Relaxed point defects in Y2Si3O3N4 (P-421m)

Each is one defect in a periodic cell, named by the atoms that it adds and removes. Nearby atoms may have rearranged, and its site needn't be the most stable one. Unless it was free, the lattice is the bulk crystal's, which may come from another functional.

N in place of one Y atom (N33O24Si24Y15, charge -6), loosely relaxed in r2SCAN:
96
Lattice="-7.592 -7.592 0 7.592 -7.592 0 0 -7.592 9.8049" pbc="T T T"
Si -0.03 -15.152 0.004
Si 3.823 -3.824 0.002
Si -4.928 -8.72 0.219
Si -2.725 -6.518 0.223
Si 2.712 -8.674 0.294
Si 4.931 -6.453 0.322
N 3.477 -10.033 0.889
N 1.352 -7.91 0.889
O -3.827 -7.622 0.859
O 3.833 -7.553 0.918
N -4.455 -10.156 0.95
N -6.361 -8.241 0.954
N -1.297 -7.019 0.971
N -3.227 -5.091 0.973
N -1.237 -14.541 1.054
N -3.159 -12.621 1.055
O 1.018 -12.548 1.317
O -1.159 -10.371 1.317
O 0.951 -4.801 1.339
O -1.004 -2.846 1.339
Y -6.313 -10.106 2.385
Y -1.298 -5.093 2.39
Y 2.487 -13.844 2.512
Y -1.217 -12.599 2.52
Y -2.457 -8.897 2.514
Y 4.974 -8.916 2.468
Y 2.471 -6.411 2.467
O 2.878 -8.51 3.443
O -2.797 -14.18 3.53
O -4.775 -8.569 3.51
O -2.694 -6.491 3.58
N -0.548 -16.448 3.837
N 0.624 -13.862 3.838
N -5.064 -11.932 3.836
N -2.478 -10.762 3.84
N 5.103 -10.85 3.882
N 0.535 -6.282 3.882
O 0.022 -3.772 3.959
N 2.692 -12.362 4.1
N -0.97 -8.696 4.094
N 0.923 -10.465 4.528
Si 6.517 -10.265 4.593
Si 1.12 -4.868 4.593
Si 1.062 -12.277 4.67
O -0.703 -12.089 4.718
Si -0.889 -10.325 4.669
Si 2.175 -9.212 4.741
Si 0.02 -15.121 4.829
Si -3.737 -11.365 4.83
Si 3.847 -11.455 4.937
Si -0.068 -7.54 4.935
Si 2.721 -16.256 5.141
Si -2.739 -14.123 5.175
Si 4.955 -14.023 5.214
O 3.83 -15.147 5.777
N 3.239 -10.112 5.812
N 1.275 -8.146 5.812
N 1.291 -15.746 5.872
O -3.771 -15.157 5.889
N -1.272 -14.654 5.877
N -3.27 -12.657 5.878
N -4.362 -10.094 5.872
N 4.501 -12.615 6.03
N -1.23 -6.89 6.029
O -0.951 -17.957 6.227
O -6.572 -12.338 6.227
O 1.112 -12.423 6.383
O -1.037 -10.27 6.381
Y -1.212 -12.598 7.111
Y 1.269 -10.116 7.135
Y -2.577 -16.449 7.237
Y -5.064 -13.964 7.236
Y 1.311 -17.666 7.336
Y 2.506 -13.877 7.344
Y -2.491 -8.878 7.347
Y 6.328 -12.654 7.405
O -4.84 -16.224 8.391
O 2.81 -16.168 8.422
O -2.853 -14.238 8.407
O 4.827 -14.151 8.489
N -2.537 -18.378 8.748
N -6.993 -13.922 8.747
N 0.401 -13.796 8.7
N -2.409 -10.986 8.701
N -0.533 -16.453 8.752
N 2.598 -12.148 8.845
N -5.067 -11.918 8.751
N -0.761 -8.788 8.847
O 0.003 -18.974 8.927
O 0.197 -11.19 8.917
Si 1.134 -20.094 9.518
Si -1.116 -17.844 9.519
Si 1.092 -12.479 9.505
Si -1.092 -10.295 9.506
Si -0.003 -15.128 9.742
Si -3.743 -11.389 9.743

N in place of one Y atom (N33O24Si24Y15, charge -1, atomic moments summing to 0.7 μB), loosely relaxed in r2SCAN:
96
Lattice="-7.592 -7.592 0 7.592 -7.592 0 0 -7.592 9.8049" pbc="T T T"
Si 3.696 -11.41 0.023
Si -0.016 -7.696 0.025
Si 2.789 -8.602 0.088
Si -4.881 -8.68 0.266
Si -2.676 -6.475 0.281
Si 4.922 -6.47 0.26
N 2.906 -10.081 0.934
N 1.311 -8.49 0.936
O -3.775 -7.577 0.898
O 3.8 -7.589 0.861
N -1.278 -14.654 0.985
N -3.259 -12.668 0.984
N -4.377 -10.104 1.011
N -6.304 -8.175 1.012
N -1.233 -6.992 1.008
N -3.195 -5.034 1.009
O 0.976 -12.656 1.327
O -1.263 -10.414 1.328
N 1.534 -9.861 1.389
O 1.027 -4.755 1.42
O -0.957 -2.775 1.42
Y -1.171 -12.562 2.432
Y -6.292 -10.092 2.417
Y 2.466 -13.897 2.506
Y -2.506 -8.924 2.508
Y 5.114 -8.799 2.538
Y 2.589 -6.277 2.538
Y -1.275 -5.074 2.466
O -2.736 -14.126 3.545
O -4.781 -8.579 3.535
O 2.994 -8.397 3.515
O -2.715 -6.513 3.561
N -0.598 -16.446 3.908
N 0.443 -13.859 3.889
N -5.056 -11.988 3.905
N -2.469 -10.948 3.891
N 5.072 -10.816 3.892
N 0.574 -6.319 3.892
O 0.021 -3.777 4.012
N 2.623 -12.299 4.074
O 0.111 -11.279 4.092
N -0.906 -8.768 4.072
Si 6.491 -10.29 4.638
Si 1.1 -4.9 4.637
Si 1.083 -12.48 4.655
Si -1.09 -10.307 4.655
Si -0.018 -15.16 4.905
Si -3.773 -11.408 4.905
Si 3.812 -11.433 4.926
Si -0.042 -7.579 4.925
Si 2.69 -8.701 5.079
Si 2.725 -16.256 5.17
Si -2.711 -14.1 5.18
Si 4.95 -14.033 5.194
O -3.808 -15.201 5.821
O 3.833 -15.151 5.78
N 1.288 -15.737 5.895
N -4.352 -10.103 5.893
N 3.179 -10.126 5.853
N 1.265 -8.209 5.854
N -1.296 -14.631 5.952
N -3.247 -12.687 5.953
N 4.468 -12.619 5.995
N -1.228 -6.923 5.995
O -0.96 -17.963 6.271
O -6.573 -12.352 6.27
O 0.925 -12.433 6.322
O -1.044 -10.465 6.322
Y 1.278 -17.706 7.299
Y -2.545 -16.499 7.348
Y -5.111 -13.938 7.346
Y 2.544 -13.836 7.325
Y -1.322 -12.704 7.258
Y 1.265 -10.128 7.303
Y -2.444 -8.845 7.327
Y 6.323 -12.663 7.364
O 2.868 -16.117 8.294
O -4.774 -16.165 8.431
O 4.804 -14.182 8.436
O -2.771 -14.162 8.452
N -2.562 -18.435 8.723
N -7.047 -13.953 8.722
N -0.637 -16.484 8.78
N -5.094 -12.029 8.779
N 2.418 -11.849 8.777
N -0.459 -8.975 8.778
O -0.01 -18.993 8.951
N 0.871 -14.074 8.997
O -0.226 -11.62 8.998
N -2.678 -10.531 8.991
Si 1.069 -20.15 9.531
Si -1.166 -17.913 9.532
Si 1.092 -12.517 9.597
Si -1.124 -10.302 9.597
Si 3.764 -11.373 9.782
Si 0.018 -7.628 9.783

N in place of one Y atom (N33O24Si24Y15, charge -3, atomic moments summing to 0.7 μB), loosely relaxed in r2SCAN:
96
Lattice="-7.592 -7.592 0 7.592 -7.592 0 0 -7.592 9.8049" pbc="T T T"
Si 0.011 -15.102 0.017
Si 3.78 -3.849 0.022
Si -4.939 -8.735 0.277
Si 2.556 -8.673 0.257
Si -2.703 -6.571 0.286
Si 4.891 -6.554 0.315
N 1.704 -10.338 0.354
N 3.054 -10.252 0.778
O 3.935 -7.811 0.893
O -3.859 -7.61 0.916
N 1.424 -7.621 0.882
N -4.431 -10.163 1.016
N -6.365 -8.241 1.017
N -3.114 -5.089 0.97
N 4.307 -5.145 1.042
N -1.247 -14.555 1.061
N -1.32 -7.116 1.075
O 1.005 -12.672 1.395
O -1.208 -10.456 1.356
O 0.899 -4.726 1.381
O -1.052 -2.722 1.38
Y -1.182 -12.6 2.438
Y -6.326 -10.124 2.443
Y 2.516 -6.36 2.448
Y 2.446 -13.916 2.527
Y -2.488 -8.93 2.487
Y -1.289 -5.121 2.453
Y 5.147 -8.776 2.585
O 2.998 -8.44 3.518
O -2.701 -14.162 3.589
O -4.813 -8.593 3.563
O -2.741 -6.526 3.586
N 0.466 -13.868 3.936
N -5.083 -11.961 3.904
N -2.48 -10.94 3.909
N 5.074 -10.8 3.923
N 0.546 -6.323 3.892
N -0.546 -16.466 3.951
N -0.898 -8.772 4.038
O -0.014 -3.81 4.023
N 2.635 -12.282 4.062
O 0.109 -11.281 4.074
Si -1.09 -10.302 4.649
Si 1.097 -4.914 4.642
Si 1.097 -12.462 4.659
Si 6.499 -10.301 4.677
Si -3.79 -11.416 4.919
Si 3.816 -11.435 4.942
Si -0.055 -7.588 4.912
Si -0.012 -15.162 4.959
Si 2.705 -8.703 5.083
Si 2.702 -16.272 5.201
Si -2.7 -14.095 5.222
Si 4.931 -14.041 5.219
O -3.803 -15.216 5.84
O 3.805 -15.148 5.804
N 1.261 -8.22 5.831
N -4.353 -10.104 5.923
N 3.172 -10.132 5.867
N 1.29 -15.727 5.955
N -1.294 -14.637 5.991
N -3.258 -12.689 5.963
N 4.464 -12.624 6.015
N -1.247 -6.963 6.001
O -0.975 -17.963 6.306
O -6.596 -12.401 6.271
O 0.966 -12.371 6.313
O -1 -10.407 6.306
Y -1.279 -12.632 7.349
Y 1.276 -10.092 7.259
Y -2.504 -16.47 7.392
Y -5.146 -13.948 7.386
Y 2.489 -13.887 7.386
Y 6.34 -12.706 7.411
Y -2.492 -8.825 7.369
Y 1.322 -17.655 7.464
O -4.842 -16.228 8.444
O 2.81 -16.108 8.408
O -2.81 -14.287 8.464
O 4.8 -14.193 8.477
N 0.299 -13.761 8.738
N -4.961 -12.117 8.705
N -2.565 -18.383 8.797
N -0.544 -16.458 8.844
N -6.974 -13.846 8.82
N 2.513 -12.077 8.828
N -2.459 -10.801 8.77
N -0.645 -8.758 8.796
O -0.074 -19.027 8.888
O 0.092 -11.215 8.94
Si 1.179 -19.932 9.61
Si -1.123 -17.887 9.56
Si 1.038 -12.465 9.554
Si -1.082 -10.195 9.552
Si -3.702 -11.514 9.682
Si -0.031 -15.097 9.803

N in place of one Y atom (N33O24Si24Y15, charge -5, atomic moments summing to 0.7 μB), loosely relaxed in r2SCAN:
96
Lattice="-7.592 -7.592 0 7.592 -7.592 0 0 -7.592 9.8049" pbc="T T T"
Si -4.919 -8.719 0.22
Si -2.715 -6.506 0.23
Si 2.702 -8.679 0.312
Si 4.925 -6.465 0.306
N 3.471 -10.035 0.904
N -6.356 -8.246 0.946
N 1.347 -7.911 0.909
O -3.821 -7.616 0.856
O 3.83 -7.554 0.918
N -1.241 -14.552 1.038
N -3.157 -12.628 1.038
N -4.412 -10.142 0.964
N -1.295 -7.022 0.982
N -3.221 -5.087 0.989
O 0.987 -12.569 1.314
O -1.19 -10.386 1.312
O 0.96 -4.796 1.344
O -1 -2.847 1.344
Y -6.316 -10.101 2.386
Y -1.292 -5.093 2.399
Y 2.477 -13.86 2.491
Y -1.207 -12.629 2.466
Y -2.49 -8.914 2.452
Y 4.977 -8.909 2.468
Y 2.492 -6.396 2.468
O -2.788 -14.156 3.535
O -4.801 -8.587 3.514
O 2.908 -8.476 3.464
O -2.697 -6.58 3.569
N -0.561 -16.444 3.847
N 0.628 -13.868 3.837
N -5.051 -11.923 3.851
N 5.107 -10.863 3.878
N -2.504 -10.639 3.924
N 0.546 -6.27 3.891
N -0.803 -8.734 4.033
O 0.03 -3.763 3.965
N 2.68 -12.342 4.073
N 0.927 -10.406 4.46
Si 1.05 -12.294 4.639
O -0.698 -12.065 4.648
Si 6.513 -10.267 4.598
Si 1.129 -4.854 4.602
Si -0.911 -10.349 4.695
Si 2.194 -9.189 4.745
Si 0.011 -15.117 4.834
Si 3.844 -11.458 4.924
Si -3.756 -11.345 4.87
Si -0.008 -7.514 4.959
Si 2.694 -16.266 5.148
Si -2.732 -14.106 5.18
Si 4.932 -14.06 5.2
O 3.809 -15.167 5.782
N 3.23 -10.119 5.805
N 1.306 -8.131 5.836
N 1.274 -15.738 5.881
O -3.757 -15.144 5.9
N -1.263 -14.624 5.883
N -3.248 -12.636 5.887
N -4.406 -10.097 5.905
N 4.497 -12.642 5.999
N -1.259 -6.973 5.993
O -0.959 -17.964 6.231
O -6.583 -12.349 6.235
O 1.1 -12.39 6.349
O -1.033 -10.263 6.377
Y -1.211 -12.599 7.149
Y -2.561 -16.437 7.239
Y 1.283 -10.095 7.166
Y -5.042 -13.946 7.251
Y 2.485 -13.878 7.341
Y 1.292 -17.66 7.351
Y 6.327 -12.67 7.389
Y -2.527 -8.892 7.383
O -4.824 -16.223 8.394
O 2.797 -16.172 8.437
O -2.831 -14.215 8.413
O 4.819 -14.166 8.471
N -2.535 -18.391 8.729
N -7.001 -13.927 8.735
N 0.416 -13.805 8.704
N -2.423 -10.975 8.71
N -0.543 -16.453 8.762
N 2.589 -12.12 8.835
N -5.068 -11.932 8.767
N -0.747 -8.802 8.838
O -0.004 -18.983 8.924
O 0.174 -11.214 8.914
Si 1.124 -20.104 9.515
Si -1.124 -17.853 9.509
Si 1.093 -12.481 9.511
Si -1.096 -10.3 9.512
Si 7.565 -15.16 9.796
Si 0.001 -15.133 9.755
Si -3.748 -11.387 9.76
Si 3.829 -11.413 9.796

N in place of one Y atom (N33O24Si24Y15, charge +1, atomic moments summing to 0.7 μB), loosely relaxed in r2SCAN:
96
Lattice="-7.592 -7.592 0 7.592 -7.592 0 0 -7.592 9.8049" pbc="T T T"
Si 3.703 -11.46 0.035
Si 2.783 -8.604 0.033
Si -0.07 -7.682 0.032
Si -4.879 -8.679 0.251
Si -2.679 -6.473 0.288
Si 4.899 -6.495 0.254
N 2.767 -10.128 0.91
N 1.263 -8.601 0.916
O -3.777 -7.578 0.888
O 3.764 -7.635 0.873
N -4.357 -10.098 1.001
N -6.297 -8.158 1.002
N 6.297 -7.081 0.975
N -1.244 -6.988 1.035
N 4.311 -5.098 0.974
N -3.2 -5.042 1.04
O 0.966 -12.641 1.326
O -1.251 -10.427 1.328
N 1.554 -9.826 1.401
O 1.041 -4.738 1.445
O -0.932 -2.76 1.449
Y -1.17 -12.565 2.406
Y -6.282 -10.083 2.414
Y 2.455 -13.929 2.48
Y -2.547 -8.939 2.475
Y -1.26 -5.059 2.474
Y 5.194 -8.751 2.557
Y 2.638 -6.205 2.554
O -2.7 -14.093 3.542
O -4.792 -8.591 3.542
O 3.013 -8.382 3.49
O -2.755 -6.56 3.53
N -0.581 -16.435 3.927
N 0.51 -13.873 3.905
N -5.041 -11.978 3.925
N -2.486 -10.872 3.908
N 5.099 -10.812 3.872
N 0.578 -6.294 3.872
N 2.625 -12.222 4.044
N -0.826 -8.768 4.043
O 0.04 -3.761 4.021
O 0.086 -11.303 4.079
Si 6.506 -10.286 4.643
Si 1.108 -4.888 4.642
Si 1.087 -12.473 4.662
Si -1.082 -10.307 4.666
Si 0.002 -15.158 4.926
Si -3.77 -11.39 4.927
Si 3.843 -11.391 4.906
Si 0.006 -7.55 4.907
Si 2.717 -8.679 5.06
Si 2.714 -16.267 5.179
Si -2.688 -14.078 5.179
Si 4.918 -14.068 5.155
O -3.79 -15.178 5.805
O 3.823 -15.165 5.788
N 3.213 -10.101 5.845
N 1.293 -8.187 5.843
N 1.288 -15.74 5.92
N 4.442 -12.644 5.941
N -4.358 -10.104 5.918
N -1.252 -6.963 5.939
N -1.279 -14.615 5.955
N -3.22 -12.668 5.955
O -0.974 -17.976 6.276
O -6.584 -12.367 6.275
O 0.948 -12.42 6.321
O -1.032 -10.439 6.324
Y -1.314 -12.709 7.25
Y 1.258 -17.725 7.269
Y -2.551 -16.497 7.34
Y -5.103 -13.939 7.339
Y 2.523 -13.847 7.342
Y 1.283 -10.111 7.309
Y 6.309 -12.672 7.378
Y -2.459 -8.865 7.352
O 2.832 -16.146 8.26
O -4.767 -16.16 8.418
O 4.775 -14.212 8.431
O -2.756 -14.14 8.46
N -2.559 -18.472 8.71
N -7.076 -13.951 8.709
N -0.652 -16.482 8.795
N -5.093 -12.035 8.79
N 2.388 -11.838 8.78
N -0.446 -9.002 8.78
O 0.002 -18.98 8.952
O -0.287 -11.675 9.046
N 0.925 -14.109 9.075
N -2.723 -10.456 9.091
Si 1.058 -20.162 9.525
Si -1.18 -17.926 9.527
Si 1.082 -12.517 9.625
Si -1.125 -10.306 9.63
Si 3.75 -11.381 9.772
Si 0.014 -7.641 9.773

N in place of one Si atom (N33O24Si23Y16, charge +1), loosely relaxed in r2SCAN:
96
Lattice="-7.592 -7.592 0 7.592 -7.592 0 0 -7.592 9.8049" pbc="T T T"
N 2.217 -9.177 0.233
Si -4.845 -8.64 0.27
Si 4.799 -6.586 0.313
Si -2.637 -6.438 0.259
N 2.891 -10.094 0.861
N 1.291 -8.515 0.855
O -3.737 -7.535 0.902
N -1.276 -14.622 0.976
N -3.229 -12.658 0.975
N -4.318 -10.062 1.02
N -6.267 -8.111 1.02
N -1.178 -6.975 0.97
N -3.174 -4.98 0.97
O 3.789 -7.586 1.1
O 0.993 -12.407 1.358
O -1.02 -10.393 1.356
O 1.044 -4.761 1.383
O -0.969 -2.758 1.382
Y -1.296 -12.687 2.354
Y -6.268 -10.062 2.441
Y -1.246 -5.044 2.425
Y 2.501 -13.901 2.474
Y -2.511 -8.886 2.476
Y 5.125 -8.767 2.455
Y 2.625 -6.249 2.463
Y 1.249 -10.141 2.589
O -2.75 -14.132 3.539
O 2.784 -8.604 3.53
O -2.792 -6.586 3.517
O -4.79 -8.584 3.569
N -0.573 -16.433 3.912
N 0.669 -13.94 3.919
N -5.05 -11.947 3.912
N 2.49 -11.89 3.881
N 5.072 -10.796 3.852
N -2.552 -10.716 3.923
N -0.499 -8.897 3.881
N 0.593 -6.313 3.854
O -0.081 -11.468 4.025
O 0.017 -3.776 3.989
Si 1.103 -12.491 4.645
Si -1.101 -10.283 4.646
Si 6.487 -10.281 4.613
Si 1.105 -4.895 4.614
Si 0.03 -15.18 4.934
Si -3.795 -11.353 4.937
Si 3.804 -11.354 4.886
Si 0.033 -7.582 4.887
Si 2.704 -16.273 5.208
Si 4.903 -14.077 5.151
Si -2.666 -14.05 5.172
Si 2.71 -8.675 5.167
O -3.771 -15.159 5.769
O 3.807 -15.167 5.822
N -1.245 -14.56 5.923
N 4.371 -12.653 5.893
N -3.184 -12.632 5.926
N 3.246 -10.087 5.924
N 1.3 -8.139 5.925
N -1.266 -7.018 5.893
N 1.285 -15.765 5.971
N -4.375 -10.097 5.974
O -1.012 -18.005 6.249
O -6.618 -12.395 6.251
O 1.015 -12.361 6.28
O -0.975 -10.374 6.28
Y 1.215 -17.76 7.257
Y -2.527 -16.483 7.349
Y -5.1 -13.916 7.348
Y 2.548 -13.793 7.349
Y -1.284 -12.665 7.307
Y 6.287 -12.696 7.358
Y 1.303 -10.083 7.364
Y -2.409 -8.84 7.35
O -4.75 -16.137 8.439
O -2.752 -14.14 8.433
O 4.679 -14.3 8.458
N -0.628 -16.463 8.748
N -2.518 -18.422 8.756
O 2.462 -16.529 8.759
N 0.763 -13.953 8.832
N -7.04 -13.905 8.757
N -5.076 -12.02 8.754
N 2.487 -11.85 8.778
N -2.561 -10.643 8.824
N -0.465 -8.905 8.779
O 0.007 -18.973 8.913
O -0.093 -11.485 8.941
Si 1.092 -20.097 9.525
Si -1.116 -17.886 9.524
Si 1.122 -12.474 9.558
Si -1.085 -10.272 9.557
Si 0.018 -15.207 9.695
Si -3.816 -11.376 9.699
Si -3.791 -18.949 9.794
Si -7.565 -15.181 9.795

N in place of one Si atom (N33O24Si23Y16, charge -1), loosely relaxed in r2SCAN:
96
Lattice="-7.592 -7.592 0 7.592 -7.592 0 0 -7.592 9.8049" pbc="T T T"
Si -3.794 -11.364 0.007
Si -7.568 -7.589 0.006
N 1.962 -9.424 0.284
Si -4.864 -8.659 0.275
Si 4.851 -6.534 0.306
Si -2.653 -6.448 0.277
N 2.911 -10.075 0.941
N 1.312 -8.475 0.942
O -3.755 -7.552 0.898
N -1.255 -14.606 1.014
N -3.22 -12.641 1.017
N -4.334 -10.072 1.034
N -6.277 -8.129 1.034
O 3.815 -7.571 1.023
N -1.21 -6.99 1.009
N -3.197 -5.006 1.01
O 1.001 -12.397 1.366
O -1.009 -10.39 1.367
O 1.013 -4.766 1.379
O -0.969 -2.783 1.379
Y -1.293 -12.679 2.397
Y -6.289 -10.085 2.445
Y 5.076 -8.794 2.415
Y 2.593 -6.31 2.415
Y -1.254 -5.051 2.44
Y 2.489 -13.907 2.474
Y -2.521 -8.902 2.475
Y 1.268 -10.121 2.622
O -2.786 -14.171 3.542
O -4.805 -8.606 3.52
O -2.772 -6.569 3.48
O 2.792 -8.594 3.562
N 5.049 -10.792 3.831
N 0.59 -6.337 3.834
N -0.594 -16.447 3.875
N 0.61 -13.926 3.89
N -5.062 -11.977 3.879
N 2.488 -11.93 3.898
N -2.536 -10.784 3.889
N -0.542 -8.902 3.899
O -0.05 -11.44 4.037
O -0.002 -3.796 4.014
Si 6.465 -10.279 4.611
Si 1.106 -4.921 4.612
Si 1.092 -12.511 4.665
Si -1.122 -10.299 4.665
Si 0.01 -15.197 4.901
Si -3.808 -11.377 4.903
Si 3.804 -11.37 4.888
Si 0.015 -7.585 4.89
Si 4.914 -14.064 5.12
Si 2.691 -16.288 5.169
Si -2.689 -14.075 5.172
Si 2.701 -8.686 5.193
O 3.806 -15.158 5.676
O -3.785 -15.176 5.805
N 1.273 -15.759 5.907
N -1.262 -14.584 5.908
N -3.203 -12.652 5.912
N 4.402 -12.647 5.875
N -4.356 -10.108 5.91
N 3.222 -10.11 5.926
N 1.278 -8.163 5.927
N -1.267 -6.997 5.877
O -1.112 -17.988 6.235
O -6.603 -12.498 6.237
O 0.975 -12.392 6.29
O -1.003 -10.416 6.29
Y -1.29 -12.677 7.286
Y 6.336 -12.644 7.298
Y -2.507 -16.507 7.352
Y -5.117 -13.893 7.351
Y 2.594 -13.946 7.415
Y 1.278 -10.11 7.367
Y -2.562 -8.793 7.411
Y 1.525 -17.455 7.616
O 3.005 -15.973 8.08
O -4.769 -16.157 8.445
O -2.749 -14.136 8.451
O 4.875 -14.102 8.461
N -2.525 -18.391 8.788
N -0.611 -16.457 8.775
N -7.002 -13.912 8.787
N -5.069 -11.997 8.772
N 2.485 -11.864 8.802
N -0.476 -8.902 8.801
O 0.006 -18.974 8.913
N 0.723 -13.973 8.872
O -0.101 -11.488 8.925
N -2.586 -10.663 8.874
Si 1.091 -20.081 9.53
Si -1.102 -17.89 9.531
Si 1.112 -12.485 9.552
Si -1.097 -10.274 9.553
Si 3.753 -18.97 9.769
Si 0.01 -15.226 9.769

N in place of one Si atom (N33O24Si23Y16, charge -3), loosely relaxed in r2SCAN:
96
Lattice="-7.592 -7.592 0 7.592 -7.592 0 0 -7.592 9.8049" pbc="T T T"
Si -3.783 -11.359 0.01
Si 3.777 -11.327 0.03
Si -7.565 -7.579 0.009
Si 0.061 -7.611 0.029
Si -4.881 -8.676 0.277
Si -2.664 -6.46 0.273
Si 4.89 -6.497 0.29
N 1.871 -9.515 0.414
O -3.771 -7.567 0.897
N -1.232 -14.574 1.01
N -3.188 -12.618 1.011
N -4.364 -10.089 1.036
N -6.294 -8.159 1.036
O 3.846 -7.541 0.951
N -1.233 -6.984 1.01
N -3.19 -5.03 1.011
N 3.123 -10.073 1.056
N 1.315 -8.267 1.055
O 0.993 -4.779 1.349
O -0.983 -2.803 1.349
O 0.992 -12.435 1.376
O -1.047 -10.396 1.377
Y 4.956 -8.874 2.329
Y 2.512 -6.435 2.329
Y -1.3 -12.688 2.422
Y 1.284 -10.105 2.407
Y -1.269 -5.066 2.419
Y 2.486 -13.898 2.481
Y -6.305 -10.101 2.459
Y -2.512 -8.903 2.483
O -2.79 -14.178 3.542
O -4.824 -8.621 3.54
O -2.77 -6.564 3.486
O 2.827 -8.56 3.554
N 5.036 -10.811 3.824
N 0.574 -6.35 3.824
N -0.568 -16.472 3.873
N 0.568 -13.924 3.89
N -5.085 -11.956 3.874
N 2.514 -12.021 3.918
N -2.536 -10.822 3.889
N -0.637 -8.873 3.921
O -0.029 -11.416 4.014
O -0.034 -3.829 4.016
Si 6.449 -10.284 4.597
Si 1.102 -4.939 4.597
Si 1.08 -12.506 4.65
Si -1.119 -10.308 4.651
Si 0.004 -15.208 4.905
Si -3.821 -11.384 4.905
Si 3.796 -11.39 4.88
Si -0.004 -7.59 4.882
Si 4.915 -14.063 5.124
Si 2.681 -16.299 5.194
Si -2.701 -14.089 5.166
Si 2.696 -8.69 5.17
O 3.815 -15.163 5.667
O -3.797 -15.185 5.821
N 1.277 -15.735 5.932
N -1.279 -14.608 5.913
N -3.221 -12.667 5.913
N 4.411 -12.647 5.888
N -4.345 -10.11 5.931
N 3.204 -10.121 5.901
N 1.267 -8.179 5.902
N -1.261 -6.974 5.888
O -1.152 -17.991 6.223
O -6.602 -12.54 6.223
O 0.965 -12.376 6.279
O -0.989 -10.427 6.279
Y -1.287 -12.673 7.319
Y 6.352 -12.627 7.285
Y 1.283 -10.105 7.336
Y -2.475 -16.482 7.364
Y -5.097 -13.864 7.364
Y 2.598 -13.922 7.394
Y -2.534 -8.79 7.392
Y 1.603 -17.378 7.818
O 3.084 -15.897 8.077
O -4.787 -16.175 8.446
O -2.775 -14.163 8.447
O 4.93 -14.045 8.446
N -2.535 -18.322 8.799
N -0.555 -16.453 8.812
N -6.936 -13.923 8.799
N 0.625 -13.927 8.807
N -5.064 -11.943 8.812
N 2.517 -11.903 8.795
N -2.539 -10.765 8.805
N -0.519 -8.87 8.796
O -0.047 -19.027 8.928
O -0.028 -11.416 8.887
Si 1.102 -20.068 9.546
Si -1.088 -17.877 9.547
Si 1.111 -12.485 9.522
Si -1.097 -10.277 9.523

N in place of one Si atom (N33O24Si23Y16, charge -5), loosely relaxed in r2SCAN:
96
Lattice="-7.592 -7.592 0 7.592 -7.592 0 0 -7.592 9.8049" pbc="T T T"
Si 0.054 -15.132 0.012
Si 3.847 -11.348 0.133
N 1.184 -8.997 0.101
Si -2.695 -6.556 0.237
Si -4.901 -8.743 0.253
Si 4.917 -6.537 0.316
O -3.757 -7.692 0.873
N -1.166 -14.493 1.007
N -3.243 -12.69 1.044
N -4.432 -10.185 0.97
N -6.277 -8.154 1.026
O 3.927 -7.63 0.954
N -1.278 -6.963 1.031
N -3.262 -5.185 1.006
N 1.256 -7.894 1.164
O 0.96 -4.819 1.327
O 1.018 -12.349 1.365
O -1.175 -10.437 1.357
N 3.506 -10.297 1.366
O -0.917 -2.828 1.353
Y 1.518 -9.956 2.092
Y 4.959 -8.988 2.349
Y 2.557 -6.449 2.301
Y 2.544 -13.866 2.44
Y -1.276 -12.645 2.432
Y -1.286 -5.111 2.388
Y -6.305 -10.145 2.454
Y -2.5 -8.916 2.474
O -2.79 -14.173 3.548
O -4.778 -8.614 3.516
O 2.818 -8.577 3.545
O -2.738 -6.516 3.523
N -0.477 -16.515 3.888
N 0.442 -13.85 3.868
N -5.077 -11.89 3.865
N -2.451 -10.931 3.885
N 5.073 -10.812 3.928
N 0.636 -6.363 3.862
N 2.604 -12.198 3.982
O 0.165 -11.226 3.973
N -0.8 -8.784 3.967
O -0.031 -3.874 4.017
Si 1.087 -12.478 4.619
Si -1.07 -10.293 4.63
Si 6.509 -10.304 4.641
Si 1.141 -4.937 4.602
Si -0.003 -15.19 4.887
Si -3.783 -11.39 4.895
Si 3.816 -11.428 4.918
Si -0.021 -7.569 4.897
Si 2.649 -8.716 5.148
Si 2.726 -16.277 5.17
Si -2.72 -14.11 5.162
Si 4.949 -14.03 5.158
O 3.865 -15.16 5.663
O -3.863 -15.186 5.798
N 1.324 -15.668 5.894
N -1.315 -14.673 5.911
N -3.243 -12.687 5.921
N 3.154 -10.151 5.881
N -4.278 -10.084 5.903
N 1.213 -8.258 5.885
N -1.224 -6.912 5.93
N 4.427 -12.642 5.968
O -6.53 -12.509 6.231
O -1.064 -17.992 6.267
O 0.93 -12.372 6.252
O -0.974 -10.44 6.266
Y -2.597 -16.56 7.311
Y -1.292 -12.713 7.345
Y 6.349 -12.606 7.349
Y 1.252 -10.14 7.298
Y 2.588 -13.937 7.357
Y -5.043 -13.791 7.383
Y -2.497 -8.792 7.394
Y 1.636 -17.336 7.839
O 3.141 -15.887 8.056
O -4.818 -16.234 8.422
O -2.884 -14.129 8.412
O 4.976 -14.089 8.471
N -2.566 -18.557 8.734
N 0.466 -13.953 8.721
N 2.546 -19.429 8.848
N -6.908 -13.858 8.808
N 2.493 -12.06 8.784
N -2.488 -10.824 8.825
N -0.511 -8.851 8.815
O -0.018 -18.896 8.92
N -1.137 -16.327 8.896
O 0.015 -11.398 8.872
Si 1.112 -19.985 9.54
Si -1.226 -17.872 9.529
Si 1.059 -12.577 9.504
Si -1.063 -10.283 9.53
Si -0.039 -15.266 9.798
Si 3.77 -11.482 9.79
